Relaxed surfaces of LaCoSi3 (I4mm)

Miller indices refer to the conventional cell with roughly a = 4.2 Å, c = 9.6 Å. A slab's termination, or an adsorbate's site, needn't be the most stable one. Unless it was free, the lattice is the bulk crystal's, which may come from another functional.

A (100) slab (6 Co, 6 La and 18 Si atoms), relaxed in r2SCAN:
30
Lattice="4.1677 0 0 0 9.6382 0 0 0 26.0593" pbc="T T F"
La 0 0.031 7.837
Si 0 3.955 7.792
Si 2.084 2.511 7.865
Si 2.084 7.253 7.895
Co 0 6.272 7.983
Si 2.084 8.888 9.849
Si 0 2.477 9.896
La 2.084 4.839 9.915
Si 0 7.305 9.912
Co 2.084 1.515 9.95
La 0 0.021 11.973
Si 2.084 2.486 11.991
Si 0 4.093 11.994
Co 0 6.37 11.994
Si 2.084 7.319 12.001
Co 2.084 1.551 14.066
Si 0 2.5 14.058
La 2.084 4.84 14.086
Si 0 7.305 14.068
Si 2.084 8.913 14.065
La 0 0.02 16.144
Si 2.084 2.486 16.147
Co 0 6.334 16.109
Si 0 4.069 16.211
Si 2.084 7.297 16.163
Co 2.084 1.453 18.076
Si 0 2.434 18.164
La 2.084 4.85 18.223
Si 0 7.33 18.194
Si 2.084 8.774 18.268

A (112) slab (6 Co, 6 La and 18 Si atoms), relaxed in r2SCAN with the first 10 atoms held:
30
Lattice="5.6488 0 0 0 5.894 0 0 0 29.4012" pbc="T T F"
Si 0.386 0 12.848
La 1.04 2.947 13.249
Si 3.919 1.474 13.282
Si 3.919 4.421 13.282
Co 2.332 0 14.039
Si 4.497 2.947 15.363
La 5.152 0 15.763
Si 2.381 1.474 15.796
Si 2.381 4.421 15.796
Co 0.795 2.947 16.553
Si 3.321 0 7.852
La 4.103 2.947 8.17
Si 1.342 1.383 8.353
Si 1.342 4.511 8.353
Co 5.313 0 8.988
Si 1.97 2.947 10.281
Si 5.455 1.484 10.748
Si 5.455 4.41 10.748
La 2.59 0 10.843
Co 3.894 2.947 11.507
Si 2.962 0 17.927
Si 0.901 1.431 18.258
La 3.621 2.947 18.296
Si 0.901 4.463 18.258
Co 4.984 0 18.968
Si 5.148 1.5 20.64
Si 5.148 4.394 20.64
La 2.291 0 20.843
Si 1.455 2.947 20.852
Co 3.592 2.947 21.225

A (110) slab (10 Co, 10 La and 30 Si atoms), relaxed in r2SCAN:
50
Lattice="5.894 0 0 0 9.6382 0 0 0 30.3751" pbc="T T F"
Si 1.723 7.179 8.313
Si 4.171 7.179 8.313
Si 2.947 5.215 8.701
La 2.947 0.189 9.292
La 0 4.687 9.26
Co 0 8.233 9.299
Si 0 0.871 9.394
Co 2.947 3.24 9.575
Si 1.399 2.31 10.862
Si 4.495 2.31 10.862
Si 1.365 7.235 10.859
Si 4.529 7.235 10.859
La 2.947 4.808 12.123
Si 2.947 0.716 12.249
Si 0 5.599 12.158
Co 2.947 8.109 12.214
Co 0 3.316 12.297
La 0 9.636 12.361
Si 1.494 2.356 13.728
Si 4.4 2.356 13.728
Si 1.505 7.168 13.729
Si 4.389 7.168 13.729
La 0 4.833 15.146
Si 2.947 5.572 15.119
La 2.947 0.014 15.23
Co 2.947 3.295 15.192
Co 0 8.114 15.183
Si 0 0.753 15.256
Si 1.442 2.349 16.646
Si 4.452 2.349 16.646
Si 1.453 7.175 16.647
Si 4.441 7.175 16.647
La 2.947 4.817 18.014
Si 0 5.535 18.126
Co 2.947 8.135 18.078
Si 2.947 0.78 18.218
Co 0 3.29 18.161
La 0 9.627 18.252
Si 1.582 2.416 19.516
Si 4.312 2.416 19.516
Si 1.548 7.129 19.513
Si 4.346 7.129 19.513
Co 0 8.059 20.8
Si 2.947 5.691 20.981
Co 2.947 3.414 21.076
La 0 5.008 21.083
La 2.947 9.506 21.115
Si 0 0.396 21.674
Si 1.224 2.36 22.062
Si 4.67 2.36 22.062

A (101) slab (8 Co, 8 La and 24 Si atoms), relaxed in r2SCAN with the first 18 atoms held:
40
Lattice="5.6488 0 0 -2.5738 7.7475 0 0 0 30.9415" pbc="T T F"
Si 1.345 1.708 12.627
Si 2.882 5.582 12.627
Si 3.461 3.11 13.253
Si -0.651 6.984 13.253
Co -0.242 2.338 14.159
Co 1.296 6.212 14.159
Si 5.456 0.077 14.539
Si 1.345 3.95 14.539
La 2.578 1.219 15.471
La -1.533 5.093 15.471
Si -0.193 2.318 16.452
Si 1.345 6.192 16.452
Si 1.923 3.721 17.079
Si -2.188 7.594 17.079
Co 3.87 2.948 17.984
Co -0.242 6.822 17.984
Si 3.919 0.687 18.365
Si -0.193 4.56 18.365
La -2.445 7.708 8.064
Si 2.969 1.113 8.832
Si -1.199 4.97 8.902
Si -0.64 2.581 9.381
Si 0.828 6.339 9.43
Co 1.279 1.701 10.305
Co 2.805 5.627 10.345
Si 2.842 3.354 10.596
Si -1.229 7.195 10.786
La 4.115 0.631 11.681
La 0.025 4.459 11.692
La 1.037 1.841 19.282
La 2.575 5.694 19.326
Si 3.959 2.883 20.272
Si -0.133 6.841 20.258
Si 4.596 0.569 21.068
Si 0.343 4.171 21.107
Co 2.388 3.548 21.695
Co -1.704 7.385 21.7
Si 2.422 1.28 22.047
Si -1.699 5.159 22.155
La 1.116 6.295 22.979
